Relaxed point defects in GaO2Zn2N (P63mc)

Each is one defect in a periodic cell, named by the atoms that it adds and removes. Nearby atoms may have rearranged, and its site needn't be the most stable one. Unless it was free, the lattice is the bulk crystal's, which may come from another functional.

Zn in place of one N atom (Ga18N17O36Zn37, charge +2, atomic moments summing to 0.7 μB), loosely relaxed in r2SCAN:
108
Lattice="9.6175 0 0 4.8087 8.329 0 0 0 15.6912" pbc="T T T"
Ga 3.188 1.86 0.031
Ga 6.375 1.876 0.002
Ga 4.8 4.634 0.023
Ga 6.394 7.419 0.03
Ga 9.609 7.414 0.022
Ga 9.596 1.868 0.054
O 6.325 1.889 1.947
O 7.91 4.7 1.921
O 11.288 4.679 1.913
O 12.818 7.346 1.936
O 3.152 1.854 2
O 4.794 4.628 1.966
O 6.374 7.447 1.997
O 9.605 7.41 1.972
O 9.556 1.902 2.104
Zn 9.601 3.931 2.404
Zn 7.846 0.839 2.487
Zn 1.594 0.926 2.701
Zn 4.761 0.927 2.677
Zn 3.207 3.712 2.674
Zn 6.38 3.717 2.68
Zn 4.8 6.46 2.676
Zn 7.984 6.521 2.675
Zn 11.201 6.492 2.681
Zn 9.286 2.142 4.298
O 9.591 3.993 4.39
O 7.892 0.883 4.486
O 4.749 0.939 4.623
O 3.199 3.696 4.616
O 6.424 3.695 4.619
O 4.816 6.473 4.619
O 11.223 6.516 4.613
O 7.977 6.574 4.611
O 1.385 1.052 4.794
Zn 6.362 1.85 5.342
Zn 7.978 4.717 5.319
Zn 11.231 4.661 5.304
Zn 9.618 7.414 5.35
Zn 12.836 7.398 5.32
Zn 3.198 1.878 5.366
Zn 4.81 4.619 5.351
Zn 6.379 7.399 5.383
Zn 10.012 1.709 6.512
N 6.464 1.823 7.34
N 8.014 4.621 7.308
N 11.278 4.613 7.31
N 12.883 7.357 7.321
N 3.222 1.801 7.379
N 4.827 4.57 7.35
N 6.473 7.288 7.378
N 9.661 7.374 7.352
Ga 9.628 3.797 7.811
Ga 7.982 0.823 7.927
Ga 4.864 0.881 7.89
Ga 3.232 3.666 7.9
Ga 6.442 3.681 7.874
Ga 4.849 6.409 7.897
Ga 8.088 6.424 7.904
Ga 11.258 6.46 7.873
Ga 1.818 0.692 8.113
O 9.656 3.63 9.726
O 4.862 0.905 9.81
O 8.078 0.906 9.811
O 3.228 3.664 9.82
O 6.454 3.674 9.802
O 4.843 6.448 9.82
O 8.068 6.431 9.828
O 11.266 6.449 9.799
O 1.682 0.853 9.957
Zn 6.459 1.834 10.545
Zn 4.842 4.591 10.527
Zn 8.07 4.57 10.534
Zn 11.241 4.594 10.527
Zn 9.665 7.38 10.533
Zn 3.299 1.842 10.597
Zn 9.67 1.828 10.582
Zn 6.457 7.286 10.611
Zn 12.865 7.365 10.552
O 4.806 4.619 12.448
O 3.207 1.842 12.503
O 6.419 1.836 12.465
O 9.616 1.854 12.496
O 8.03 4.619 12.458
O 11.21 4.613 12.452
O 6.41 7.394 12.513
O 9.616 7.403 12.451
O 12.831 7.408 12.469
Zn 1.599 0.92 13.229
Zn 4.811 0.91 13.21
Zn 8.015 0.921 13.226
Zn 3.208 3.699 13.199
Zn 6.407 3.698 13.177
Zn 9.618 3.699 13.231
Zn 4.804 6.455 13.208
Zn 8.027 6.476 13.203
Zn 11.215 6.476 13.172
N 1.572 0.947 15.239
N 4.787 0.934 15.204
N 7.999 0.939 15.241
N 3.208 3.702 15.19
N 6.393 3.715 15.168
N 4.806 6.482 15.2
N 8 6.509 15.196
N 11.205 6.499 15.162
N 9.606 3.724 15.25
Ga 7.971 4.661 15.671
Ga 11.244 4.656 15.666
Ga 12.815 7.391 15.685

Zn in place of one N atom (Ga18N17O36Zn37, charge -2, atomic moments summing to 0.8 μB), loosely relaxed in r2SCAN:
108
Lattice="9.6175 0 0 4.8087 8.329 0 0 0 15.6912" pbc="T T T"
Ga 9.624 1.85 0.009
Ga 4.814 4.627 0.036
Ga 9.621 7.403 0.033
O 3.251 1.875 1.915
O 6.356 1.88 1.91
O 11.273 4.649 1.91
O 7.962 4.653 1.903
O 6.411 7.342 1.908
O 12.824 7.334 1.909
O 9.61 1.844 1.962
O 4.808 4.622 1.963
O 9.621 7.401 1.969
Zn 1.673 0.876 2.506
Zn 7.928 0.87 2.489
Zn 9.616 3.786 2.49
Zn 4.805 0.924 2.721
Zn 3.207 3.697 2.703
Zn 6.411 3.701 2.698
Zn 4.811 6.471 2.698
Zn 8.013 6.472 2.712
Zn 11.222 6.468 2.719
O 7.864 0.839 4.397
O 1.698 0.866 4.414
O 9.615 3.842 4.396
O 4.793 0.929 4.641
Zn 9.574 1.85 4.629
O 3.2 3.695 4.628
O 6.413 3.693 4.621
O 4.803 6.48 4.621
O 8 6.474 4.631
O 11.218 6.466 4.638
Zn 3.151 1.831 5.37
Zn 6.443 1.834 5.364
Zn 4.811 4.627 5.359
Zn 8.051 4.598 5.365
Zn 11.18 4.593 5.367
Zn 9.609 7.397 5.361
Zn 12.825 7.44 5.364
Zn 6.401 7.451 5.367
Zn 9.626 1.852 6.843
N 3.254 1.847 7.375
N 6.356 1.851 7.369
N 4.811 4.624 7.362
N 7.991 4.669 7.365
N 11.249 4.671 7.372
N 12.798 7.35 7.366
N 6.434 7.357 7.367
N 9.621 7.4 7.375
Ga 4.806 0.911 7.893
Ga 7.909 0.856 7.946
Ga 3.205 3.699 7.87
Ga 6.422 3.702 7.867
Ga 4.813 6.479 7.869
Ga 8.019 6.479 7.886
Ga 11.213 6.479 7.893
Ga 1.693 0.858 7.982
Ga 9.617 3.814 7.961
O 4.825 0.924 9.841
O 3.213 3.7 9.827
O 6.422 3.701 9.823
O 4.818 6.481 9.825
O 8.031 6.481 9.84
O 11.232 6.486 9.842
O 1.669 0.896 9.926
O 7.99 0.906 9.889
O 9.631 3.756 9.908
Zn 6.41 1.868 10.545
Zn 9.635 1.854 10.483
Zn 4.819 4.629 10.494
Zn 8 4.641 10.55
Zn 9.628 7.405 10.528
Zn 12.841 7.386 10.547
Zn 3.251 1.869 10.561
Zn 11.258 4.645 10.552
Zn 6.423 7.366 10.558
O 4.816 4.627 12.434
O 3.22 1.859 12.496
O 6.415 1.853 12.482
O 9.622 1.851 12.453
O 8.015 4.63 12.488
O 11.237 4.629 12.489
O 6.415 7.395 12.495
O 9.627 7.406 12.463
O 12.832 7.401 12.484
Zn 1.603 0.928 13.177
Zn 4.816 0.915 13.191
Zn 8.025 0.929 13.185
Zn 3.229 3.713 13.19
Zn 6.403 3.708 13.181
Zn 9.623 3.696 13.179
Zn 4.811 6.458 13.186
Zn 8.033 6.485 13.188
Zn 11.218 6.483 13.186
N 1.611 0.925 15.193
N 4.814 0.915 15.178
N 8.017 0.924 15.199
N 3.22 3.707 15.176
N 6.406 3.707 15.169
N 9.624 3.703 15.194
N 4.813 6.467 15.172
N 8.028 6.484 15.176
N 11.216 6.485 15.174
Ga 3.226 1.86 15.684
Ga 6.399 1.861 15.681
Ga 8.003 4.636 15.673
Ga 11.242 4.638 15.68
Ga 6.417 7.387 15.678
Ga 12.828 7.383 15.68

Zn in place of one Ga atom (Ga17N18O36Zn37, charge -1), loosely relaxed in r2SCAN:
108
Lattice="9.6175 0 0 4.8087 8.329 0 0 0 15.6912" pbc="T T T"
Ga 3.199 1.844 0.011
Ga 6.421 1.843 0.01
Ga 4.811 4.63 0.016
Ga 8.028 4.627 0.011
Ga 11.21 4.628 0.011
Ga 6.417 7.417 0.01
Ga 9.618 7.405 0.009
Ga 12.82 7.417 0.011
O 6.402 1.85 1.965
O 3.211 1.85 1.966
O 4.807 4.626 1.965
O 8.009 4.63 1.966
O 11.222 4.63 1.966
O 6.411 7.396 1.965
O 9.615 7.402 1.961
O 12.818 7.395 1.965
O 9.615 1.849 2.056
Zn 1.59 0.929 2.649
Zn 8.021 0.929 2.649
Zn 4.806 0.923 2.659
Zn 3.199 3.697 2.658
Zn 6.413 3.697 2.657
Zn 9.615 3.688 2.653
Zn 4.806 6.481 2.657
Zn 8.011 6.475 2.658
Zn 11.217 6.476 2.659
O 1.615 0.92 4.609
O 4.81 0.925 4.604
O 8.004 0.92 4.609
O 3.208 3.704 4.603
O 6.411 3.704 4.603
O 9.618 3.716 4.611
O 4.809 6.477 4.603
O 8.016 6.48 4.603
O 11.22 6.48 4.603
Zn 3.208 1.853 5.33
Zn 6.413 1.853 5.33
Zn 9.619 1.852 5.302
Zn 4.811 4.629 5.33
Zn 8.015 4.63 5.33
Zn 11.223 4.63 5.33
Zn 6.414 7.405 5.329
Zn 9.619 7.405 5.331
Zn 12.824 7.405 5.329
N 3.204 1.849 7.334
N 6.408 1.85 7.334
N 9.614 1.848 7.319
N 4.806 4.626 7.333
N 8.011 4.626 7.335
N 11.218 4.625 7.335
N 6.409 7.4 7.334
N 9.615 7.402 7.334
N 12.82 7.4 7.334
Ga 1.598 0.925 7.85
Ga 8.014 0.924 7.849
Ga 9.615 3.697 7.85
Ga 4.806 0.924 7.857
Ga 3.204 3.701 7.857
Ga 6.409 3.701 7.857
Ga 4.806 6.476 7.856
Ga 8.012 6.477 7.857
Ga 11.218 6.477 7.857
O 1.607 0.928 9.788
O 4.811 0.928 9.794
O 8.016 0.928 9.788
O 3.211 3.706 9.794
O 6.413 3.706 9.794
O 9.62 3.706 9.788
O 4.812 6.48 9.794
O 8.019 6.482 9.794
O 11.222 6.482 9.794
Zn 3.208 1.855 10.515
Zn 6.417 1.855 10.515
Zn 9.621 1.855 10.507
Zn 4.813 4.631 10.52
Zn 8.02 4.63 10.515
Zn 11.223 4.63 10.515
Zn 6.415 7.409 10.515
Zn 9.622 7.408 10.519
Zn 12.828 7.409 10.514
O 9.614 1.849 12.425
O 3.207 1.854 12.437
O 6.405 1.853 12.436
O 4.807 4.627 12.447
O 8.007 4.627 12.437
O 11.224 4.627 12.437
O 6.408 7.398 12.437
O 9.616 7.403 12.445
O 12.822 7.397 12.436
Zn 1.591 0.928 13.205
Zn 4.804 0.927 13.198
Zn 8.015 0.925 13.205
Zn 3.199 3.698 13.198
Zn 6.413 3.697 13.197
Zn 9.614 3.691 13.205
Zn 4.806 6.481 13.197
Zn 8.008 6.474 13.197
Zn 11.22 6.473 13.197
N 1.662 0.895 15.163
N 4.81 0.929 15.188
N 7.96 0.895 15.163
N 3.21 3.705 15.191
N 6.412 3.705 15.191
N 9.62 3.772 15.163
N 4.81 6.479 15.19
N 8.016 6.48 15.187
N 11.223 6.48 15.188
Zn 9.62 1.855 15.679

Ga in place of one O atom (Ga19N18O35Zn36, charge +1), loosely relaxed in r2SCAN:
108
Lattice="9.6175 0 0 4.8087 8.329 0 0 0 15.6912" pbc="T T T"
Ga 4.806 4.634 0.049
Ga 8.015 4.637 0.031
Ga 11.22 4.643 0.024
Ga 9.62 7.411 0.022
Ga 12.814 7.416 0.042
Ga 3.231 1.877 0.093
Ga 6.383 1.878 0.09
Ga 9.617 1.88 0.111
Ga 6.417 7.402 0.059
O 9.614 7.396 1.947
O 3.213 1.861 2.006
O 6.392 1.864 2.005
O 9.617 1.859 2.026
O 4.8 4.628 1.967
O 8.009 4.631 1.963
O 11.214 4.635 1.956
O 6.413 7.398 1.984
O 12.812 7.4 1.972
Zn 1.604 0.92 2.696
Zn 4.805 0.9 2.682
Zn 8.003 0.922 2.686
Zn 3.194 3.723 2.683
Zn 6.406 3.723 2.684
Zn 9.612 3.722 2.692
Zn 4.798 6.477 2.674
Zn 8.02 6.473 2.68
Zn 11.208 6.477 2.678
O 1.606 0.916 4.628
O 4.813 0.896 4.598
O 8.018 0.916 4.62
O 3.207 3.713 4.603
O 6.411 3.713 4.604
O 9.618 3.691 4.625
O 4.809 6.461 4.597
O 8.034 6.464 4.603
O 11.205 6.465 4.602
Zn 9.62 1.843 5.335
Zn 3.233 1.861 5.295
Zn 6.396 1.86 5.294
Zn 4.81 4.62 5.348
Zn 8.011 4.623 5.34
Zn 11.227 4.623 5.337
Zn 6.421 7.37 5.299
Zn 12.818 7.374 5.3
Zn 9.62 7.395 5.356
N 3.238 1.853 7.276
N 6.385 1.854 7.278
N 4.806 4.604 7.339
N 8.007 4.607 7.335
N 11.221 4.604 7.332
N 6.419 7.354 7.293
N 12.809 7.355 7.296
N 9.619 1.814 7.385
N 9.613 7.389 7.354
Ga 1.673 0.88 7.722
Ga 7.949 0.882 7.729
Ga 4.812 0.919 7.848
Ga 9.613 3.706 7.809
Ga 11.208 6.448 7.849
Ga 4.807 6.456 7.813
Ga 3.207 3.681 7.851
Ga 6.406 3.682 7.853
Ga 8.018 6.451 7.854
O 1.804 0.876 9.633
O 7.849 0.88 9.65
O 4.823 0.916 9.797
O 3.203 3.693 9.801
O 6.418 3.691 9.803
O 9.616 3.664 9.778
O 4.81 6.44 9.759
O 8.029 6.428 9.81
O 11.196 6.419 9.806
Zn 9.642 1.738 9.906
Zn 6.444 7.383 10.405
Zn 12.784 7.364 10.386
Zn 3.24 1.85 10.501
Zn 6.403 1.85 10.514
Zn 4.812 4.614 10.48
Zn 8.028 4.579 10.527
Zn 11.207 4.571 10.525
Zn 9.615 7.403 10.487
Ga 9.597 0.418 11.865
O 4.794 4.629 12.43
O 9.618 7.424 12.437
O 12.895 7.509 12.448
O 3.216 1.872 12.451
O 6.403 1.889 12.462
O 8.036 4.627 12.47
O 11.176 4.607 12.47
O 6.339 7.502 12.468
Zn 4.824 0.932 13.205
Zn 9.599 3.557 13.209
Zn 3.194 3.731 13.204
Zn 6.401 3.751 13.205
Zn 8.033 6.486 13.191
Zn 11.208 6.487 13.173
Zn 4.796 6.378 13.275
Zn 1.724 1.136 13.406
Zn 7.988 1.297 13.407
N 4.806 0.941 15.199
N 3.208 3.711 15.196
N 6.406 3.715 15.199
N 9.619 3.712 15.225
N 4.806 6.489 15.226
N 8.011 6.49 15.181
N 11.227 6.492 15.164
N 1.612 0.943 15.315
N 8.001 0.956 15.315

Ga in place of one O atom (Ga19N18O35Zn36, charge +3), loosely relaxed in r2SCAN:
108
Lattice="9.6175 0 0 4.8087 8.329 0 0 0 15.6912" pbc="T T T"
Ga 9.617 1.861 0.044
Ga 8.005 4.629 0.035
Ga 11.233 4.629 0.034
Ga 9.617 7.401 0.028
Ga 3.236 1.878 0.117
Ga 6.382 1.879 0.117
Ga 4.809 4.614 0.073
Ga 6.412 7.379 0.086
Ga 12.822 7.378 0.086
O 8.017 4.621 1.943
O 11.211 4.621 1.943
O 9.613 7.392 1.939
O 3.209 1.847 2.005
O 6.402 1.846 2.005
O 9.613 1.846 1.951
O 4.805 4.616 1.977
O 6.41 7.394 1.984
O 12.816 7.392 1.985
Zn 1.59 0.92 2.706
Zn 4.805 0.893 2.708
Zn 8.019 0.918 2.705
Zn 3.194 3.71 2.699
Zn 6.414 3.709 2.699
Zn 9.613 3.694 2.687
Zn 4.805 6.464 2.703
Zn 8.021 6.465 2.687
Zn 11.203 6.465 2.687
O 1.597 0.921 4.63
O 4.81 0.913 4.62
O 8.024 0.921 4.629
O 3.209 3.701 4.614
O 6.411 3.701 4.614
O 9.618 3.689 4.611
O 4.811 6.469 4.62
O 8.021 6.473 4.604
O 11.216 6.472 4.604
Zn 3.214 1.852 5.322
Zn 6.408 1.852 5.321
Zn 9.62 1.851 5.347
Zn 4.811 4.62 5.343
Zn 8.013 4.626 5.319
Zn 11.226 4.625 5.319
Zn 6.419 7.388 5.323
Zn 9.62 7.396 5.337
Zn 12.821 7.388 5.323
N 3.209 1.843 7.327
N 6.404 1.845 7.327
N 4.805 4.615 7.342
N 8.003 4.619 7.319
N 11.225 4.619 7.319
N 6.414 7.381 7.334
N 9.614 7.397 7.332
N 12.818 7.381 7.334
N 9.615 1.843 7.397
Ga 1.631 0.898 7.78
Ga 4.807 0.916 7.822
Ga 7.983 0.899 7.779
Ga 3.204 3.693 7.824
Ga 6.408 3.694 7.826
Ga 9.615 3.734 7.782
Ga 4.808 6.462 7.813
Ga 8.025 6.462 7.813
Ga 11.206 6.464 7.812
O 1.638 0.885 9.78
O 4.813 0.912 9.781
O 7.985 0.885 9.779
O 3.207 3.694 9.784
O 6.418 3.694 9.785
O 9.619 3.753 9.775
O 4.812 6.467 9.793
O 8.051 6.451 9.782
O 11.19 6.451 9.781
Zn 9.621 1.886 10.006
Zn 3.227 1.851 10.436
Zn 6.398 1.851 10.438
Zn 6.462 7.333 10.363
Zn 12.78 7.333 10.36
Zn 4.813 4.603 10.461
Zn 7.999 4.615 10.469
Zn 11.243 4.613 10.464
Zn 9.621 7.409 10.474
Ga 9.616 0.498 12.117
O 3.253 1.883 12.393
O 6.366 1.886 12.394
O 4.81 4.608 12.412
O 7.998 4.645 12.425
O 11.239 4.642 12.421
O 9.618 7.416 12.436
O 6.274 7.509 12.394
O 12.955 7.503 12.397
Zn 4.809 0.935 13.199
Zn 3.222 3.718 13.205
Zn 6.397 3.721 13.206
Zn 8.015 6.489 13.172
Zn 11.221 6.487 13.169
Zn 9.619 3.981 13.251
Zn 4.808 6.305 13.296
Zn 2.033 0.931 13.432
Zn 7.585 0.935 13.432
N 11.229 6.484 15.148
N 4.81 0.932 15.186
N 3.211 3.699 15.186
N 6.409 3.7 15.188
N 9.619 3.698 15.161
N 4.809 6.472 15.224
N 8.004 6.485 15.15
N 1.618 0.921 15.268
N 8 0.92 15.269

Ga in place of one O atom (Ga19N18O35Zn36, charge -1, atomic moments summing to 1.3 μB), loosely relaxed in r2SCAN:
108
Lattice="9.6175 0 0 4.8087 8.329 0 0 0 15.6912" pbc="T T T"
Ga 4.81 4.63 0.009
Ga 9.618 7.404 0.03
Ga 3.216 1.86 0.069
Ga 6.4 1.86 0.067
Ga 7.999 4.633 0.067
Ga 11.235 4.632 0.069
Ga 6.41 7.388 0.067
Ga 12.825 7.388 0.066
O 9.611 1.845 1.944
O 4.806 4.624 1.946
O 3.212 1.856 1.998
O 6.397 1.856 1.997
O 8.001 4.628 1.998
O 11.229 4.628 1.998
O 6.407 7.389 1.998
O 9.613 7.4 1.96
O 12.822 7.386 1.998
Zn 1.587 0.929 2.664
Zn 4.804 0.909 2.677
Zn 8.018 0.926 2.662
Zn 3.22 3.708 2.677
Zn 6.39 3.709 2.678
Zn 9.614 3.682 2.664
Zn 4.806 6.454 2.678
Zn 8.02 6.48 2.677
Zn 11.205 6.481 2.677
O 1.606 0.929 4.602
O 4.815 0.908 4.596
O 8.021 0.928 4.6
O 3.228 3.713 4.596
O 6.401 3.715 4.596
O 9.623 3.702 4.602
O 4.815 6.461 4.596
O 8.036 6.49 4.595
O 11.209 6.49 4.595
Zn 3.231 1.864 5.3
Zn 6.401 1.865 5.3
Zn 9.622 1.853 5.326
Zn 8.004 4.641 5.301
Zn 11.245 4.641 5.3
Zn 6.419 7.386 5.301
Zn 12.83 7.387 5.299
Zn 4.815 4.63 5.369
Zn 9.625 7.407 5.362
N 3.231 1.867 7.281
N 6.391 1.865 7.28
N 9.621 1.85 7.348
N 7.992 4.639 7.281
N 11.247 4.639 7.28
N 6.412 7.375 7.282
N 12.826 7.376 7.28
N 4.811 4.627 7.355
N 9.619 7.404 7.351
Ga 1.655 0.896 7.745
Ga 7.969 0.897 7.744
Ga 9.62 3.759 7.744
Ga 4.81 0.933 7.869
Ga 3.206 3.701 7.864
Ga 6.415 3.7 7.862
Ga 4.809 6.48 7.863
Ga 8.011 6.474 7.87
Ga 11.228 6.474 7.868
O 1.737 0.859 9.635
O 7.9 0.859 9.634
O 9.627 3.855 9.633
O 4.815 0.941 9.802
O 3.209 3.703 9.805
O 6.422 3.701 9.802
O 4.813 6.487 9.802
O 8.005 6.473 9.803
O 11.238 6.477 9.801
Zn 9.632 1.862 9.962
Zn 3.18 1.843 10.528
Zn 6.455 1.84 10.527
Zn 4.818 4.633 10.524
Zn 8.049 4.604 10.528
Zn 11.201 4.609 10.527
Zn 6.409 7.445 10.529
Zn 9.622 7.405 10.495
Zn 12.836 7.447 10.527
Ga 9.612 1.852 12.207
O 9.611 7.399 12.45
O 3.272 1.847 12.468
O 6.341 1.844 12.469
O 4.812 4.629 12.469
O 8 4.669 12.468
O 11.248 4.684 12.467
O 12.784 7.348 12.468
O 6.441 7.372 12.469
Zn 4.806 0.898 13.215
Zn 3.195 3.695 13.191
Zn 6.427 3.693 13.19
Zn 4.809 6.495 13.19
Zn 8.018 6.481 13.211
Zn 11.198 6.489 13.214
Zn 1.767 0.85 13.311
Zn 7.852 0.832 13.303
Zn 9.632 3.887 13.314
N 4.808 0.928 15.215
N 3.205 3.701 15.207
N 6.413 3.701 15.207
N 4.808 6.483 15.206
N 8.014 6.477 15.215
N 11.222 6.476 15.215
N 1.633 0.908 15.29
N 7.983 0.907 15.287
N 9.617 3.738 15.29
Ga 9.617 1.851 15.661

Ga in place of one O atom (Ga19N18O35Zn36, charge -3), loosely relaxed in r2SCAN:
108
Lattice="9.6175 0 0 4.8087 8.329 0 0 0 15.6912" pbc="T T T"
Ga 6.465 1.852 0.03
Ga 4.855 4.652 0.043
Ga 12.85 7.444 0.03
O 6.25 1.845 1.936
O 3.28 1.867 1.899
O 8.011 4.702 1.912
O 11.27 4.678 1.901
O 12.738 7.275 1.938
O 6.48 7.355 1.911
O 9.606 7.394 1.932
O 4.851 4.652 1.977
Ga 9.431 1.738 2.23
Zn 3.219 3.708 2.622
Zn 6.487 3.668 2.643
Zn 4.816 6.563 2.642
Zn 1.809 0.842 2.746
Zn 4.756 0.887 2.681
Zn 11.167 6.449 2.681
Zn 8.016 6.473 2.69
Zn 9.65 3.911 2.753
Zn 7.634 0.716 2.987
O 4.764 0.906 4.616
O 3.212 3.704 4.58
O 6.389 3.698 4.603
O 4.794 6.462 4.602
O 8.005 6.474 4.626
O 11.181 6.45 4.616
O 1.669 0.884 4.717
O 9.612 3.785 4.724
O 7.812 0.812 4.963
Zn 9.547 1.814 5.147
Zn 4.803 4.626 5.325
Zn 3.203 1.886 5.365
Zn 6.285 1.907 5.416
Zn 7.969 4.626 5.358
Zn 11.251 4.609 5.365
Zn 12.808 7.271 5.413
Zn 6.385 7.371 5.357
Zn 9.602 7.395 5.357
N 9.596 1.838 7.259
N 4.798 4.621 7.336
N 3.195 1.849 7.364
N 6.369 1.857 7.404
N 7.987 4.622 7.361
N 11.217 4.617 7.364
N 6.396 7.381 7.36
N 9.606 7.397 7.356
N 12.808 7.362 7.403
Ga 1.569 0.922 7.804
Ga 7.999 0.915 7.791
Ga 9.6 3.674 7.804
Ga 4.784 0.914 7.888
Ga 3.203 3.698 7.87
Ga 6.391 3.702 7.886
Ga 4.8 6.46 7.884
Ga 8.003 6.47 7.866
Ga 11.198 6.461 7.887
O 1.597 0.927 9.757
O 4.801 0.913 9.814
O 8.009 0.922 9.755
O 3.22 3.709 9.799
O 6.397 3.71 9.813
O 9.616 3.695 9.756
O 4.809 6.46 9.811
O 8.019 6.479 9.795
O 11.206 6.477 9.813
Zn 6.419 1.846 10.487
Zn 9.604 1.842 10.458
Zn 3.195 1.853 10.482
Zn 4.807 4.626 10.549
Zn 8.019 4.622 10.477
Zn 11.216 4.616 10.481
Zn 6.41 7.408 10.476
Zn 9.61 7.399 10.524
Zn 12.823 7.411 10.486
O 3.256 1.885 12.405
O 6.438 1.875 12.415
O 9.644 1.862 12.382
O 8.021 4.642 12.4
O 11.276 4.649 12.404
O 6.43 7.395 12.399
O 9.641 7.415 12.441
O 12.859 7.411 12.414
O 4.842 4.644 12.469
Zn 1.645 0.931 13.082
Zn 8.04 0.938 13.141
Zn 9.647 3.728 13.084
Zn 4.844 0.943 13.164
Zn 3.236 3.718 13.188
Zn 6.444 3.71 13.197
Zn 4.833 6.498 13.197
Zn 8.031 6.484 13.16
Zn 11.254 6.495 13.164
N 1.686 0.931 15.037
N 9.667 3.761 15.04
N 4.86 0.937 15.146
N 8.056 0.946 15.115
N 8.048 6.492 15.138
N 11.255 6.509 15.146
N 3.253 3.726 15.175
N 6.451 3.713 15.186
N 4.84 6.504 15.186
Ga 9.72 1.901 15.636
Ga 3.25 1.859 15.66
Ga 8.073 4.637 15.68
Ga 11.252 4.655 15.663
Ga 6.453 7.443 15.679
Ga 9.645 7.417 15.67

Ga in place of one O atom (Ga19N18O35Zn36, charge +2, atomic moments summing to 0.7 μB), relaxed in r2SCAN:
108
Lattice="9.6175 0 0 4.8087 8.329 0 0 0 15.6912" pbc="T T T"
Ga 8.01 4.625 0.031
Ga 11.224 4.628 0.03
Ga 9.618 7.4 0.024
Ga 3.236 1.875 0.116
Ga 6.379 1.875 0.116
Ga 9.616 1.854 0.069
Ga 4.808 4.62 0.054
Ga 6.415 7.38 0.084
Ga 12.816 7.381 0.081
O 8.017 4.62 1.948
O 11.209 4.621 1.948
O 9.613 7.387 1.941
O 9.615 1.847 1.984
O 3.215 1.854 2.012
O 6.394 1.854 2.014
O 4.804 4.617 1.965
O 6.414 7.385 1.991
O 12.812 7.384 1.99
Zn 1.597 0.916 2.695
Zn 4.804 0.889 2.696
Zn 8.012 0.915 2.692
Zn 3.194 3.717 2.691
Zn 6.411 3.717 2.692
Zn 9.613 3.698 2.692
Zn 4.803 6.461 2.69
Zn 8.025 6.46 2.687
Zn 11.2 6.461 2.688
O 1.602 0.92 4.621
O 4.812 0.901 4.608
O 8.021 0.92 4.619
O 3.208 3.713 4.608
O 6.412 3.713 4.609
O 9.619 3.694 4.618
O 4.81 6.465 4.607
O 8.031 6.467 4.605
O 11.209 6.468 4.606
Zn 9.62 1.848 5.337
Zn 3.225 1.859 5.299
Zn 6.402 1.858 5.3
Zn 4.811 4.623 5.348
Zn 8.014 4.625 5.337
Zn 11.226 4.625 5.336
Zn 6.421 7.381 5.306
Zn 12.82 7.383 5.308
Zn 9.621 7.395 5.353
N 3.225 1.855 7.291
N 6.392 1.857 7.293
N 4.805 4.618 7.342
N 8.006 4.617 7.334
N 11.224 4.617 7.333
N 6.419 7.374 7.307
N 9.615 7.395 7.349
N 12.813 7.374 7.309
N 9.616 1.836 7.373
Ga 1.649 0.899 7.735
Ga 7.968 0.899 7.74
Ga 4.81 0.923 7.828
Ga 3.208 3.691 7.836
Ga 6.405 3.693 7.838
Ga 9.615 3.719 7.797
Ga 4.808 6.468 7.812
Ga 8.019 6.463 7.841
Ga 11.212 6.463 7.839
O 1.727 0.897 9.679
O 7.907 0.899 9.687
O 4.815 0.917 9.783
O 3.209 3.7 9.792
O 6.414 3.701 9.793
O 9.618 3.703 9.776
O 11.204 6.45 9.801
O 4.811 6.47 9.776
O 8.032 6.452 9.803
Zn 9.629 1.802 9.986
Zn 6.442 7.387 10.382
Zn 12.795 7.382 10.378
Zn 3.235 1.857 10.464
Zn 6.395 1.859 10.465
Zn 4.812 4.623 10.467
Zn 8.013 4.605 10.485
Zn 11.226 4.601 10.48
Zn 9.619 7.41 10.479
Ga 9.612 0.549 12.046
O 3.241 1.875 12.421
O 6.376 1.88 12.422
O 4.806 4.627 12.421
O 8.016 4.625 12.441
O 11.215 4.62 12.437
O 9.615 7.414 12.439
O 6.306 7.517 12.421
O 12.919 7.513 12.419
Zn 4.813 0.927 13.205
Zn 3.216 3.72 13.205
Zn 6.395 3.725 13.205
Zn 9.615 3.792 13.225
Zn 8.022 6.478 13.178
Zn 11.213 6.48 13.169
Zn 4.802 6.356 13.277
Zn 1.927 0.982 13.44
Zn 7.719 1.02 13.439
N 4.807 0.932 15.197
N 3.208 3.699 15.192
N 6.408 3.699 15.193
N 9.618 3.689 15.183
N 4.808 6.477 15.223
N 8.006 6.479 15.163
N 11.227 6.479 15.156
N 1.623 0.923 15.312
N 7.991 0.924 15.318
